Relaxed point defects in NbTaK2O6 (Amm2)

Each is one defect in a periodic cell, named by the atoms that it adds and removes. Nearby atoms may have rearranged, and its site needn't be the most stable one. Unless it was free, the lattice is the bulk crystal's, which may come from another functional.

One O vacancy (K36Nb18O107Ta18, charge +2), loosely relaxed in r2SCAN:
179
Lattice="-7.9606 8.5133 -8.532 -7.9606 8.5133 8.532 7.9606 8.5133 -8.532" pbc="T T T"
O 0 15.748 -15.679
Nb -0.003 14.192 -14.167
K -2.015 17.004 -14.232
O 0.001 15.6 -12.869
O -2.002 17.035 -11.454
Ta -3.979 11.349 -11.369
Ta 3.974 11.349 -11.369
K -1.999 14.191 -11.392
K 1.996 14.191 -11.392
Ta -3.979 17.019 -11.364
Nb -0.003 11.356 -11.313
Nb -0.003 17.027 -11.336
O -3.982 12.763 -10.022
O 0.001 12.786 -10.04
O 3.984 12.763 -10.022
O -3.984 15.608 -10.02
O 0 15.633 -10.031
O -3.982 18.439 -10.025
K -5.924 11.371 -8.584
K -2.008 11.36 -8.56
K 2.006 11.361 -8.56
O -5.964 14.172 -8.587
O -2.001 14.189 -8.598
O 2.001 14.189 -8.598
O -5.961 19.861 -8.605
K -5.952 22.665 -8.56
Ta -3.981 8.522 -8.513
Nb -0.001 8.493 -8.49
Ta 3.98 8.522 -8.513
O -6.004 8.595 -8.532
O 6.004 8.594 -8.534
Nb -7.963 14.181 -8.485
Ta -3.979 14.189 -8.524
Nb -0.002 14.191 -8.471
K -5.965 17.021 -8.544
K -1.995 17.028 -8.55
Nb -7.963 19.857 -8.474
Ta -3.984 19.855 -8.52
O -3.961 9.931 -7.174
O 3.962 9.93 -7.175
O 0 9.951 -7.189
O -7.959 12.619 -7.246
O -3.981 12.77 -7.174
O 0.001 12.767 -7.183
O -7.959 15.544 -7.157
O -3.979 15.6 -7.177
O 0.001 15.608 -7.179
O -7.96 18.436 -7.19
O -3.98 18.443 -7.177
O -7.96 21.323 -7.226
O -3.98 21.277 -7.181
O -9.921 11.293 -5.829
O -5.999 11.294 -5.828
O -9.959 17.018 -5.755
O -5.961 17.018 -5.755
O -9.961 22.704 -5.771
O -5.96 22.704 -5.771
Ta -3.986 5.667 -5.678
Ta 3.981 5.668 -5.677
K -5.946 8.49 -5.699
K -2.011 8.491 -5.694
K 2.01 8.492 -5.693
Ta -3.984 11.347 -5.68
Nb -0.002 11.259 -5.714
Ta 3.98 11.348 -5.68
O -2.002 11.355 -5.743
O 2.004 11.355 -5.743
K -9.981 14.212 -5.707
K -5.943 14.212 -5.707
K -2.014 14.182 -5.726
K 2.012 14.182 -5.727
Ta -3.982 17.026 -5.681
O -1.999 17.022 -5.748
K -9.958 19.864 -5.706
K -5.966 19.864 -5.706
Nb -0.002 5.664 -5.627
Nb -7.963 17.027 -5.617
Nb -0.003 17.019 -5.626
Nb -7.962 11.488 -5.549
O -7.959 9.899 -4.477
O 0.001 9.932 -4.354
O 0 12.764 -4.37
O -7.96 21.286 -4.36
O -3.981 7.087 -4.337
O 0.001 7.089 -4.339
O 3.983 7.087 -4.336
O -3.985 9.938 -4.339
O 3.987 9.938 -4.339
O -7.961 12.804 -4.297
O -4.017 12.757 -4.338
O -7.96 15.598 -4.325
O -3.977 15.606 -4.33
O 0.001 15.595 -4.33
O -7.96 18.442 -4.339
O -3.979 18.438 -4.332
K -2.006 5.675 -2.861
K 2.004 5.675 -2.861
O -5.957 8.521 -2.921
O -1.997 8.509 -2.914
O 1.998 8.509 -2.913
K -2.016 11.318 -2.867
K 2.014 11.318 -2.868
Nb -0.001 14.021 -2.95
O -9.96 14.209 -2.885
O -5.961 14.208 -2.886
O -1.992 14.174 -2.923
O 1.994 14.174 -2.924
K -9.975 17.04 -2.859
K -5.949 17.04 -2.86
K -2.017 17.02 -2.893
O -9.962 19.863 -2.91
O -5.959 19.864 -2.91
Nb -0.003 2.849 -2.79
Ta -3.986 8.506 -2.832
Nb -0.002 8.501 -2.779
K -9.973 11.348 -2.841
K -5.95 11.348 -2.841
Ta -11.944 14.192 -2.828
Ta -3.98 14.192 -2.828
Nb -7.962 14.24 -2.737
O 0.001 4.275 -1.522
O -3.975 7.095 -1.488
O 0 7.082 -1.473
O -3.977 9.925 -1.493
O 0.001 9.936 -1.512
O -7.96 9.968 -1.547
O -11.944 12.774 -1.494
O -7.96 12.799 -1.489
O -3.976 12.774 -1.493
O 0.001 12.758 -1.528
O -11.986 15.609 -1.479
O -7.96 15.648 -1.473
O -3.936 15.609 -1.479
O 0 15.574 -1.518
O -11.947 18.442 -1.487
O -3.974 18.442 -1.487
O -7.961 18.453 -1.482
O 0 1.476 -1.348
Nb 0 16.827 -0.196
K -2.038 2.857 -0.052
O -1.995 5.659 -0.054
O -9.962 11.347 -0.071
O -5.959 11.347 -0.071
O -1.999 11.348 -0.073
O -9.966 17.024 -0.06
O -5.956 17.024 -0.06
Ta -3.986 5.675 0.008
K -5.969 8.515 -0.018
K -1.998 8.508 -0.012
Ta -3.982 11.342 0.013
K -9.975 14.181 0.002
K -5.948 14.181 0.002
K -2.009 14.153 -0.027
Nb -7.964 11.344 0.056
O -7.96 12.776 1.34
O -11.953 15.615 1.348
O -3.968 15.615 1.349
O -3.977 4.257 1.358
O -3.98 7.087 1.355
O -7.96 9.929 1.351
O -3.979 9.93 1.355
O -3.979 12.764 1.351
O -7.961 15.625 1.353
O -5.961 8.508 2.785
K -9.959 11.344 2.829
K -5.966 11.344 2.829
O -9.959 14.187 2.776
O -5.961 14.187 2.776
Ta -3.984 8.513 2.851
O -3.941 4.243 4.194
O -3.982 7.092 4.202
O -7.96 9.905 4.238
O -3.98 9.924 4.199
O -7.96 12.749 4.2
O -11.936 12.769 4.199
O -3.984 12.769 4.199
K -5.945 8.506 5.638
O -9.955 11.333 5.633
O -5.966 11.332 5.633
